Relaxed point defects in Hf5N4 (R-3m)

Each is one defect in a periodic cell, named by the atoms that it adds and removes. Nearby atoms may have rearranged, and its site needn't be the most stable one. Unless it was free, the lattice is the bulk crystal's, which may come from another functional.

One N vacancy (Hf45N35), relaxed in r2SCAN:
80
Lattice="-3.1906 3.6842 13.125 -7.9766 -4.6053 13.125 -1.5953 -0.9211 26.2499" pbc="T T T"
Hf -1.594 -0.921 2.704
Hf -3.185 -1.839 5.255
Hf -1.595 0.912 5.262
Hf -3.188 -0.006 7.865
N -3.189 -1.841 9.242
N -1.607 0.929 9.219
Hf -1.611 -0.93 10.475
Hf -3.163 1.828 10.471
N -4.787 -2.764 11.841
N -3.228 0.013 11.812
Hf -7.965 -4.599 13.126
Hf -3.142 -1.814 13.101
Hf -4.783 0.907 13.127
N -6.372 -3.679 14.421
N -4.785 -0.93 14.421
N -3.196 1.843 14.427
N -1.633 -0.943 14.473
Hf -7.989 -2.759 15.79
Hf -4.787 -2.764 15.783
Hf -6.393 0.003 15.789
Hf -3.182 0.005 15.791
N -7.967 -4.6 17.009
N -6.377 -1.843 16.998
N -3.194 -1.844 17.002
N -4.787 0.906 17.004
Hf -6.383 -3.685 18.391
Hf -7.973 -0.93 18.379
Hf -4.79 -0.925 18.395
Hf -1.603 -0.926 18.393
Hf -3.198 1.847 18.387
Hf -7.975 -4.604 21.045
Hf -9.563 -1.837 20.99
Hf -6.386 -1.838 20.991
Hf -3.187 -1.84 20.998
Hf -4.79 0.926 20.99
N -6.367 -3.676 22.348
N -3.19 1.828 22.344
N -7.975 -0.921 22.366
N -4.776 -0.926 22.382
N -1.604 -0.926 22.383
Hf -4.809 -2.776 23.596
Hf -7.977 -2.747 23.6
Hf -6.373 -0.004 23.583
Hf -3.189 0.031 23.596
N -9.599 -1.814 24.938
N -6.353 -1.816 24.938
N -4.794 0.882 24.937
N -3.192 -1.843 24.951
Hf -9.534 -3.705 26.235
Hf -6.419 -3.706 26.236
Hf -7.976 -0.978 26.228
Hf -4.797 -0.912 26.252
N -4.78 -2.76 27.549
N -6.389 0.005 27.546
N -7.979 -2.719 27.596
N -3.192 -0.005 27.552
Hf -7.976 -4.605 28.857
Hf -9.574 -1.855 28.915
Hf -6.385 -1.853 28.914
Hf -4.777 0.926 28.916
N -9.563 -3.694 30.132
N -6.393 -3.691 30.126
N -7.976 -0.917 30.123
N -4.799 -0.914 30.129
Hf -7.983 -2.756 31.503
Hf -6.386 -0.001 31.52
Hf -9.563 -3.679 34.115
Hf -6.379 -3.683 34.095
Hf -7.975 -0.927 34.116
N -7.975 -2.762 35.491
N -6.381 0.011 35.507
Hf -7.982 -4.609 36.707
Hf -9.558 -1.851 36.725
Hf -6.381 -1.833 36.708
N -9.561 -3.722 38.063
N -7.94 -0.91 38.063
Hf -11.166 -2.72 39.36
Hf -8.026 -2.734 39.353
N -9.534 -1.866 40.721
N -11.171 -2.75 43.257
